Relaxed surfaces of TcNi2B2 (C2/m)

Miller indices refer to the conventional cell with roughly a = 9.9 Å, b = 3.0 Å, c = 6.8 Å, beta = 114.1°. A slab's termination, or an adsorbate's site, needn't be the most stable one. Unless it was free, the lattice is the bulk crystal's, which may come from another functional.

A (001) slab (12 B, 12 Ni and 6 Tc atoms), relaxed in r2SCAN:
30
Lattice="2.9909 0 0 -1.4954 4.9459 0 0 0 31.7443" pbc="T T F"
Ni -0.001 0.258 7.331
Ni -0.001 2.909 7.571
B 1.495 1.645 7.903
B -0.001 4.89 8.579
Tc 1.494 3.595 9.629
Tc 0.002 1.339 9.682
B 1.496 0.024 10.669
B 0 3.247 11.333
Ni 1.496 1.977 11.725
Ni 1.496 4.665 12.052
Ni 0 3.077 13.454
Ni 1.495 0.82 13.807
B 1.495 4.48 14.167
B 1.496 2.753 14.833
Tc -0.001 1.445 15.873
Tc 0.001 4.127 15.871
B 1.495 2.818 16.911
B 1.495 1.091 17.577
Ni 1.496 4.751 17.937
Ni 0 2.494 18.29
Ni 1.495 0.907 19.693
Ni 1.495 3.595 20.019
B 0 2.325 20.411
B 0 0.601 21.075
Tc 1.497 1.976 22.115
Tc -0.002 4.233 22.063
B 0.001 0.682 23.165
B 1.496 3.927 23.841
Ni 0.001 2.663 24.173
Ni 1.497 0.368 24.413

A (31-2) slab (24 B, 24 Ni and 12 Tc atoms), relaxed in r2SCAN:
60
Lattice="6.6775 0 0 -0.5952 6.7383 0 0 0 25.5159" pbc="T T F"
B 2.942 6.201 7.224
B 3.04 4.513 7.257
B 2.377 0.721 7.356
Ni 0.398 0.896 7.634
Ni 4.356 1.261 7.56
Tc 4.948 5.531 7.602
Ni 6.217 3.129 7.838
Tc 1.031 5.319 7.825
Ni 2.268 2.701 7.914
B 4.264 3.397 7.855
B 1.035 3.674 9.267
B -0.154 6.649 9.296
Ni 2.462 0.617 9.408
Tc 3.063 4.697 9.499
Ni 5.166 0.16 9.665
Ni 4.325 2.401 9.708
Tc 5.697 4.59 9.876
Ni 0.295 1.9 9.997
B 1.11 5.56 10.03
B 2.36 2.658 10.098
B 5.718 2.859 11.333
B 4.497 5.819 11.359
Tc 1.031 3.885 11.543
Ni -0.112 6.507 11.454
Ni 2.534 6.053 11.658
Ni 2.271 1.55 11.772
Tc 3.737 3.727 11.906
Ni 4.956 1.07 12.007
B 0.319 1.79 12.158
B 5.758 4.742 12.171
B 3.686 2.005 13.345
B 2.448 4.956 13.357
Ni 4.488 5.676 13.509
Tc 5.707 3.019 13.61
Ni 0.496 5.196 13.744
Ni 0.232 0.693 13.858
Tc 1.735 2.861 13.973
Ni 2.879 0.239 14.062
B 4.947 0.927 14.157
B 3.726 3.888 14.183
B 0.406 4.089 15.418
B 1.657 1.187 15.486
Ni 2.471 4.846 15.519
Tc 3.747 2.157 15.64
Ni 5.119 4.346 15.807
Ni 4.278 6.586 15.851
Tc 6.381 2.049 16.017
Ni 0.305 6.13 16.108
B 2.92 0.098 16.219
B 1.732 3.072 16.249
Ni 0.499 4.045 17.602
Tc 1.736 1.428 17.691
B 5.18 3.349 17.661
Ni 3.228 3.618 17.678
Tc 4.496 1.215 17.914
Ni 2.368 5.851 17.882
Ni 5.088 5.485 17.956
B 0.39 6.026 18.159
B 6.502 0.545 18.292
B 6.404 2.233 18.259

A (20-1) slab (12 B, 12 Ni and 6 Tc atoms), relaxed in r2SCAN:
30
Lattice="2.9909 0 0 1.4954 6.5971 0 0 0 27.718" pbc="T T F"
B 2.991 5.565 7.467
Ni 1.495 4.336 7.596
Tc 2.991 0.452 8.023
B 1.495 2.113 8.042
Ni 2.991 2.943 8.973
Ni 2.991 5.312 9.473
Tc 1.495 1.17 10.218
B 1.495 6.068 10.516
Ni 1.495 3.995 11.012
B 2.991 2.57 11.143
B 2.991 0.674 11.893
Ni 2.991 5.856 12.067
B 2.991 3.781 12.565
Tc 1.495 2.058 12.779
Ni 1.495 4.547 13.657
Ni 2.991 0.311 14.061
Tc 2.991 2.8 14.939
B 1.495 1.077 15.153
Ni 2.991 5.599 15.651
B 1.495 4.185 15.825
B 1.495 2.288 16.575
Ni 2.991 0.863 16.706
B 1.495 5.388 17.202
Tc 2.991 3.688 17.5
Ni 2.991 6.144 18.245
Ni 1.495 1.915 18.745
B 2.991 2.745 19.676
Tc 1.495 4.407 19.695
Ni 2.991 0.523 20.122
B 2.991 5.89 20.251

A (111) slab (20 B, 20 Ni and 10 Tc atoms), relaxed in r2SCAN:
50
Lattice="5.167 0 0 1.801 7.2332 0 0 0 26.6461" pbc="T T F"
Ni 2.162 5.406 7.602
B 6.474 7.166 7.718
Ni 4.754 6.071 7.936
B 3.068 7.11 8.038
Tc 3.026 1.355 8.229
B 2.199 3.343 8.357
B 3.964 3.345 8.511
Tc 5.538 1.725 8.734
Ni 5.742 4.24 9.067
Ni 3.273 4.858 9.618
Ni 6.44 6.627 9.731
Ni 1.973 0.062 10.109
B 3.808 1.205 10.17
Tc 2.14 2.679 10.56
B 0.342 0.976 10.844
B 1.416 4.829 10.813
Tc 4.717 3.087 11.188
Ni 4.901 5.683 11.516
B 3.047 4.488 11.584
Ni 2.335 6.381 12.019
Ni 3.698 0.856 12.164
Ni 1.121 1.542 12.633
B 2.978 2.732 12.624
Tc 1.284 4.144 12.986
B 5.671 6.289 13.28
B 4.636 2.425 13.366
Tc 3.856 4.569 13.66
B 2.162 5.981 14.022
Ni 4.019 7.172 14.013
Ni 4.808 0.624 14.482
Ni 2.805 2.332 14.627
Ni 5.406 3.03 15.13
B 2.093 4.226 15.062
Tc 5.591 5.627 15.458
B 2.997 0.505 15.802
B 3.725 3.884 15.833
Tc 3 6.034 16.086
B 4.699 0.275 16.476
Ni 1.366 1.418 16.537
Ni 3.867 2.086 16.915
Ni 1.867 3.855 17.028
Ni 4.565 4.473 17.579
Tc 4.77 6.988 17.912
B 6.343 5.368 18.135
B 2.941 5.371 18.289
Tc 0.314 0.126 18.417
B 2.072 1.603 18.608
Ni 5.554 2.642 18.71
B 3.833 1.547 18.928
Ni 2.978 3.308 19.044
